Relaxed surfaces of IrGa3 (Cmcm)

Miller indices refer to the conventional cell with roughly a = 3.3 Å, b = 9.2 Å, c = 8.4 Å. A slab's termination, or an adsorbate's site, needn't be the most stable one. Unless it was free, the lattice is the bulk crystal's, which may come from another functional.

A (111) slab (18 Ga and 6 Ir atoms), relaxed in RPBE:
24
Lattice="4.8729 0 0 1.3034 9.0146 0 0 0 22.9589" pbc="T T F"
Ga 0.882 2.815 7.348
Ga 2.986 0.546 7.694
Ga 2.833 7.001 7.871
Ir 0.542 0.506 8.374
Ir 1.617 4.868 8.644
Ga 5.275 7.196 8.787
Ga 4.028 4.498 9.26
Ga 1.819 2.569 9.839
Ga 4.134 1.646 10.275
Ga 3.036 8.567 10.499
Ga 1.732 5.859 10.967
Ir 5.445 8.205 11.284
Ir 5.264 3.721 11.675
Ga 4.103 6.067 11.992
Ga 2.8 3.359 12.46
Ga 0.399 1.266 12.684
Ga 2.713 0.343 13.12
Ga 1.807 7.429 13.699
Ga 5.434 4.73 14.172
Ir 4.219 7.058 14.315
Ir 3.99 2.405 14.585
Ga 3.003 4.925 15.088
Ga 1.546 2.365 15.265
Ga 3.65 0.097 15.611

A (111) slab with H added as an adsorbate (36 Ga, 1 H and 12 Ir atoms), relaxed in RPBE with the first 28 atoms held:
49
Lattice="-3.5695 9.0146 0 -9.7457 0 0 0 0 22.9589" pbc="T T F"
Ga -8.863 2.815 6.098
Ga -3.99 2.815 6.098
Ga -6.76 0.546 6.444
Ga -1.887 0.546 6.444
Ga -11.786 7.001 6.621
Ga -6.913 7.001 6.621
Ir -9.204 0.506 7.124
Ir -4.331 0.506 7.124
Ir -8.129 4.868 7.394
Ir -3.256 4.868 7.394
Ga -9.344 7.196 7.537
Ga -4.471 7.196 7.537
Ga -10.59 4.498 8.01
Ga -5.717 4.498 8.01
Ga -7.927 2.569 8.589
Ga -3.054 2.569 8.589
Ga -5.612 1.646 9.025
Ga -0.739 1.646 9.025
Ga -11.583 8.567 9.249
Ga -6.71 8.567 9.249
Ga -8.014 5.859 9.717
Ga -3.141 5.859 9.717
Ir -9.174 8.205 10.034
Ir -4.301 8.205 10.034
Ir -9.355 3.721 10.425
Ir -4.482 3.721 10.425
Ga -10.515 6.067 10.742
Ga -5.642 6.067 10.742
Ga -6.937 3.358 11.161
Ga -2.072 3.399 11.184
Ga -9.318 1.289 11.414
Ga -4.462 1.281 11.414
Ga -2.148 0.432 11.829
Ga -7.013 0.386 11.863
Ga -7.901 7.478 12.389
Ga -2.998 7.465 12.41
Ga -9.159 4.794 12.919
Ga -4.257 4.795 12.925
Ir -10.35 7.109 13.048
Ir -5.479 7.182 13.085
Ir -10.582 2.51 13.298
Ir -5.714 2.45 13.306
Ga -6.718 4.876 13.683
Ga -11.58 4.994 13.829
Ga -8.16 2.398 13.987
Ga -3.282 2.425 13.977
Ga -6.043 0.144 14.334
Ga -1.05 0.224 14.25
H -5.993 6.948 14.593

A (111) slab with H added as an adsorbate (36 Ga, 1 H and 12 Ir atoms), relaxed in RPBE with the first 28 atoms held:
49
Lattice="-3.5695 9.0146 0 -9.7457 0 0 0 0 22.9589" pbc="T T F"
Ga -8.863 2.815 6.098
Ga -3.99 2.815 6.098
Ga -6.76 0.546 6.444
Ga -1.887 0.546 6.444
Ga -11.786 7.001 6.621
Ga -6.913 7.001 6.621
Ir -9.204 0.506 7.124
Ir -4.331 0.506 7.124
Ir -8.129 4.868 7.394
Ir -3.256 4.868 7.394
Ga -9.344 7.196 7.537
Ga -4.471 7.196 7.537
Ga -10.59 4.498 8.01
Ga -5.717 4.498 8.01
Ga -7.927 2.569 8.589
Ga -3.054 2.569 8.589
Ga -5.612 1.646 9.025
Ga -0.739 1.646 9.025
Ga -11.583 8.567 9.249
Ga -6.71 8.567 9.249
Ga -8.014 5.859 9.717
Ga -3.141 5.859 9.717
Ir -9.174 8.205 10.034
Ir -4.301 8.205 10.034
Ir -9.355 3.721 10.425
Ir -4.482 3.721 10.425
Ga -10.515 6.067 10.742
Ga -5.642 6.067 10.742
Ga -6.948 3.34 11.207
Ga -2.08 3.345 11.208
Ga -9.369 1.263 11.442
Ga -4.49 1.265 11.452
Ga -7.042 0.323 11.887
Ga -2.184 0.282 11.858
Ga -3.111 7.446 12.416
Ga -7.968 7.393 12.457
Ga -9.242 4.708 12.934
Ga -4.364 4.685 12.906
Ir -10.448 7.037 13.075
Ir -5.543 7.022 13.234
Ir -10.666 2.393 13.341
Ir -5.801 2.376 13.361
Ga -6.819 4.822 13.839
Ga -11.675 4.918 13.83
Ga -8.247 2.31 14.009
Ga -3.375 2.38 14.03
Ga -6.128 0.061 14.383
Ga -1.393 0.18 14.387
H -4.987 6.57 14.679

A (111) slab (36 Ga and 12 Ir atoms), relaxed in RPBE with the first 28 atoms held:
48
Lattice="-3.5695 9.0146 0 -9.7457 0 0 0 0 22.9589" pbc="T T F"
Ga -8.863 2.815 6.098
Ga -3.99 2.815 6.098
Ga -6.76 0.546 6.444
Ga -1.887 0.546 6.444
Ga -11.786 7.001 6.621
Ga -6.913 7.001 6.621
Ir -9.204 0.506 7.124
Ir -4.331 0.506 7.124
Ir -8.129 4.868 7.394
Ir -3.256 4.868 7.394
Ga -9.344 7.196 7.537
Ga -4.471 7.196 7.537
Ga -10.59 4.498 8.01
Ga -5.717 4.498 8.01
Ga -7.927 2.569 8.589
Ga -3.054 2.569 8.589
Ga -5.612 1.646 9.025
Ga -0.739 1.646 9.025
Ga -11.583 8.567 9.249
Ga -6.71 8.567 9.249
Ga -8.014 5.859 9.717
Ga -3.141 5.859 9.717
Ir -9.174 8.205 10.034
Ir -4.301 8.205 10.034
Ir -9.355 3.721 10.425
Ir -4.482 3.721 10.425
Ga -10.515 6.067 10.742
Ga -5.642 6.067 10.742
Ga -6.949 3.356 11.213
Ga -2.076 3.356 11.214
Ga -9.361 1.263 11.44
Ga -4.489 1.263 11.44
Ga -7.045 0.322 11.88
Ga -2.172 0.322 11.879
Ga -7.958 7.421 12.443
Ga -3.085 7.421 12.443
Ga -9.207 4.716 12.925
Ga -4.334 4.715 12.926
Ir -10.422 7.04 13.082
Ir -5.549 7.04 13.082
Ir -10.647 2.395 13.345
Ir -5.775 2.396 13.345
Ga -11.638 4.911 13.847
Ga -6.765 4.91 13.847
Ga -8.219 2.35 14.013
Ga -3.346 2.35 14.014
Ga -6.113 0.085 14.373
Ga -1.24 0.084 14.372

A (111) slab with O added as an adsorbate (36 Ga, 12 Ir and 1 O atoms), relaxed in RPBE with the first 28 atoms held:
49
Lattice="-3.5695 9.0146 0 -9.7457 0 0 0 0 22.9589" pbc="T T F"
Ga -8.863 2.815 6.098
Ga -3.99 2.815 6.098
Ga -6.76 0.546 6.444
Ga -1.887 0.546 6.444
Ga -11.786 7.001 6.621
Ga -6.913 7.001 6.621
Ir -9.204 0.506 7.124
Ir -4.331 0.506 7.124
Ir -8.129 4.868 7.394
Ir -3.256 4.868 7.394
Ga -9.344 7.196 7.537
Ga -4.471 7.196 7.537
Ga -10.59 4.498 8.01
Ga -5.717 4.498 8.01
Ga -7.927 2.569 8.589
Ga -3.054 2.569 8.589
Ga -5.612 1.646 9.025
Ga -0.739 1.646 9.025
Ga -11.583 8.567 9.249
Ga -6.71 8.567 9.249
Ga -8.014 5.859 9.717
Ga -3.141 5.859 9.717
Ir -9.174 8.205 10.034
Ir -4.301 8.205 10.034
Ir -9.355 3.721 10.425
Ir -4.482 3.721 10.425
Ga -10.515 6.067 10.742
Ga -5.642 6.067 10.742
Ga -2.035 3.41 11.28
Ga -6.994 3.462 11.264
Ga -9.359 1.307 11.438
Ga -4.471 1.273 11.451
Ga -7.046 0.428 11.802
Ga -2.172 0.289 11.937
Ga -3.043 7.389 12.231
Ga -7.94 7.328 12.492
Ga -4.352 4.734 12.764
Ir -5.485 6.979 13.123
Ir -10.429 7.242 13.129
Ir -10.652 2.325 13.348
Ir -5.759 2.575 13.347
Ga -10.032 4.819 13.721
Ga -3.298 2.42 13.965
Ga -8.238 2.61 14.039
Ga -6.599 4.969 14.151
Ga -6.011 0.295 14.284
Ga -1.024 0.035 14.383
O -8.335 4.504 14.752
Ga -11.929 7.277 15.119

A (111) slab with O added as an adsorbate (36 Ga, 12 Ir and 1 O atoms), relaxed in RPBE with the first 28 atoms held:
49
Lattice="-3.5695 9.0146 0 -9.7457 0 0 0 0 22.9589" pbc="T T F"
Ga -8.863 2.815 6.098
Ga -3.99 2.815 6.098
Ga -6.76 0.546 6.444
Ga -1.887 0.546 6.444
Ga -11.786 7.001 6.621
Ga -6.913 7.001 6.621
Ir -9.204 0.506 7.124
Ir -4.331 0.506 7.124
Ir -8.129 4.868 7.394
Ir -3.256 4.868 7.394
Ga -9.344 7.196 7.537
Ga -4.471 7.196 7.537
Ga -10.59 4.498 8.01
Ga -5.717 4.498 8.01
Ga -7.927 2.569 8.589
Ga -3.054 2.569 8.589
Ga -5.612 1.646 9.025
Ga -0.739 1.646 9.025
Ga -11.583 8.567 9.249
Ga -6.71 8.567 9.249
Ga -8.014 5.859 9.717
Ga -3.141 5.859 9.717
Ir -9.174 8.205 10.034
Ir -4.301 8.205 10.034
Ir -9.355 3.721 10.425
Ir -4.482 3.721 10.425
Ga -10.515 6.067 10.742
Ga -5.642 6.067 10.742
Ga -6.964 3.436 11.156
Ga -2.08 3.354 11.16
Ga -9.251 1.235 11.439
Ga -4.482 1.275 11.448
Ga -2.12 0.412 11.962
Ga -6.844 0.309 12.182
Ga -2.93 7.389 12.303
Ga -7.843 7.47 12.52
Ga -9.094 4.56 12.898
Ga -4.247 4.749 12.863
Ir -5.36 7.141 13.042
Ir -10.292 6.887 13.1
Ir -5.827 2.627 13.211
Ir -10.64 2.424 13.27
Ga -11.565 4.797 13.822
Ga -6.638 5.086 13.851
Ga -3.405 2.262 14.001
Ga -8.19 2.058 14.126
Ga -0.731 0.086 14.38
Ga -10.885 8.146 15.083
O -8.7 0.425 15.285

A (111) slab (36 Ga and 12 Ir atoms), relaxed in RPBE with the first 28 atoms held:
48
Lattice="-3.5695 9.0146 0 -9.7457 0 0 0 0 22.9589" pbc="T T F"
Ga -8.863 2.815 6.098
Ga -3.99 2.815 6.098
Ga -6.76 0.546 6.444
Ga -1.887 0.546 6.444
Ga -11.786 7.001 6.621
Ga -6.913 7.001 6.621
Ir -9.204 0.506 7.124
Ir -4.331 0.506 7.124
Ir -8.129 4.868 7.394
Ir -3.256 4.868 7.394
Ga -9.344 7.196 7.537
Ga -4.471 7.196 7.537
Ga -10.59 4.498 8.01
Ga -5.717 4.498 8.01
Ga -7.927 2.569 8.589
Ga -3.054 2.569 8.589
Ga -5.612 1.646 9.025
Ga -0.739 1.646 9.025
Ga -11.583 8.567 9.249
Ga -6.71 8.567 9.249
Ga -8.014 5.859 9.717
Ga -3.141 5.859 9.717
Ir -9.174 8.205 10.034
Ir -4.301 8.205 10.034
Ir -9.355 3.721 10.425
Ir -4.482 3.721 10.425
Ga -10.515 6.067 10.742
Ga -5.642 6.067 10.742
Ga -6.96 3.363 11.148
Ga -2.077 3.321 11.197
Ga -9.235 1.209 11.435
Ga -4.42 1.209 11.406
Ga -2.107 0.308 11.961
Ga -6.797 0.319 12.171
Ga -3.062 7.352 12.241
Ga -9.156 4.64 12.934
Ga -4.269 4.728 12.924
Ir -10.423 6.963 13.1
Ir -5.495 7.033 13.116
Ga -7.955 7.452 13.129
Ir -5.717 2.549 13.176
Ir -10.582 2.38 13.279
Ga -11.591 4.792 13.821
Ga -6.707 4.863 13.783
Ga -3.328 2.206 13.992
Ga -8.1 2.218 14.06
Ga -0.908 0.024 14.392
Ga -11.535 8.279 14.871
